Relaxed structures: Immm Ti3B4(001) on Im-3m W(110)

3 cells of Ti3B4(001) on 4 of W(110), with [010] along [001]; the film is strained by −1.8% and −2.9% in the plane and +1.1% along its normal. The learned potential PET-MAD placed the film on the substrate, for up to three pairs of terminations. DFT then relaxed up to 6 Å on each side of the interface, with the rest of the substrate held and the rest of the film rigid, and the same atoms of each slab alone.

The interface (24 B, 18 Ti and 24 W atoms), relaxed in r2SCAN+rVV10:
66
Lattice="1.8238 2.5792 0 -7.295 5.1584 0 0 0 40.32" pbc="T T F"
W -1.823 1.292 7.429
W 0.913 1.292 7.429
W -5.47 3.871 7.429
W -2.735 3.872 7.429
W 0.001 0.001 9.58
W -3.646 2.58 9.58
W -0.911 2.58 9.58
W -4.558 5.16 9.58
W -1.824 1.29 11.808
W 0.912 1.29 11.808
W -5.471 3.869 11.808
W -2.736 3.869 11.808
W -3.653 2.584 14.036
W -0.909 2.575 14.035
W -7.289 5.154 14.053
W -4.567 5.163 14.053
W -2.756 3.882 16.239
W 0.015 3.855 16.236
W -5.485 3.89 16.33
W -6.372 6.426 16.327
W -3.606 2.554 18.386
W -0.959 2.597 18.381
W 1.681 2.476 18.616
W -4.421 5.269 18.627
Ti -1.099 1.702 20.84
Ti -3.491 3.47 20.84
Ti -5.943 5.167 20.862
B 1.051 2.152 21.662
B -1.383 3.877 21.687
B -3.817 5.6 21.658
B -0.166 3.014 22.529
B -2.602 4.738 22.529
B -5.031 6.455 22.538
Ti 0.136 0.868 23.425
Ti -2.295 2.586 23.422
Ti -4.727 4.305 23.424
B -0.164 3.017 24.313
B -2.603 4.735 24.312
B -5.031 6.455 24.312
B 1.048 2.157 25.233
B -1.384 3.876 25.231
B -3.815 5.596 25.233
Ti -1.08 1.727 25.985
Ti -3.511 3.446 25.985
Ti -5.943 5.166 25.985
Ti 1.048 2.156 27.76
Ti -1.384 3.876 27.76
Ti -3.815 5.595 27.76
B -1.079 1.728 28.509
B -3.51 3.448 28.509
B -5.942 5.167 28.509
B 0.137 0.868 29.424
B -2.294 2.587 29.424
B -4.726 4.307 29.424
Ti -0.168 3.017 30.322
Ti -2.599 4.736 30.322
Ti -5.031 6.456 30.322
B 0.136 0.868 31.205
B -2.295 2.587 31.205
B -4.727 4.307 31.205
B -1.079 1.729 32.116
B -3.51 3.448 32.116
B -5.942 5.168 32.116
Ti 1.047 2.159 32.846
Ti -1.384 3.879 32.846
Ti -3.816 5.598 32.846

The strained slab of Immm Ti3B4(001) alone (24 B and 18 Ti atoms), relaxed in r2SCAN+rVV10:
42
Lattice="1.8238 2.5792 0 -7.295 5.1584 0 0 0 25.6" pbc="T T F"
Ti -1.086 1.725 6.836
Ti -3.518 3.445 6.836
Ti -5.95 5.164 6.836
B 1.041 2.155 7.568
B -1.39 3.875 7.568
B -3.822 5.594 7.568
B -0.175 3.015 8.468
B -2.606 4.734 8.468
B -5.038 6.454 8.468
Ti 0.129 0.866 9.351
Ti -2.302 2.585 9.351
Ti -4.734 4.304 9.351
B -0.175 3.015 10.245
B -2.606 4.735 10.245
B -5.038 6.454 10.245
B 1.041 2.155 11.165
B -1.391 3.875 11.165
B -3.822 5.594 11.165
Ti -1.086 1.725 11.912
Ti -3.518 3.445 11.912
Ti -5.95 5.164 11.912
Ti 1.041 2.155 13.687
Ti -1.39 3.874 13.687
Ti -3.822 5.594 13.687
B -1.085 1.727 14.436
B -3.517 3.446 14.436
B -5.949 5.166 14.436
B 0.131 0.866 15.351
B -2.301 2.586 15.351
B -4.733 4.305 15.351
Ti -0.174 3.015 16.248
Ti -2.606 4.735 16.248
Ti -5.037 6.454 16.248
B 0.13 0.866 17.131
B -2.302 2.586 17.131
B -4.734 4.305 17.131
B -1.085 1.727 18.043
B -3.517 3.447 18.043
B -5.949 5.166 18.043
Ti 1.041 2.158 18.772
Ti -1.391 3.877 18.772
Ti -3.823 5.597 18.772
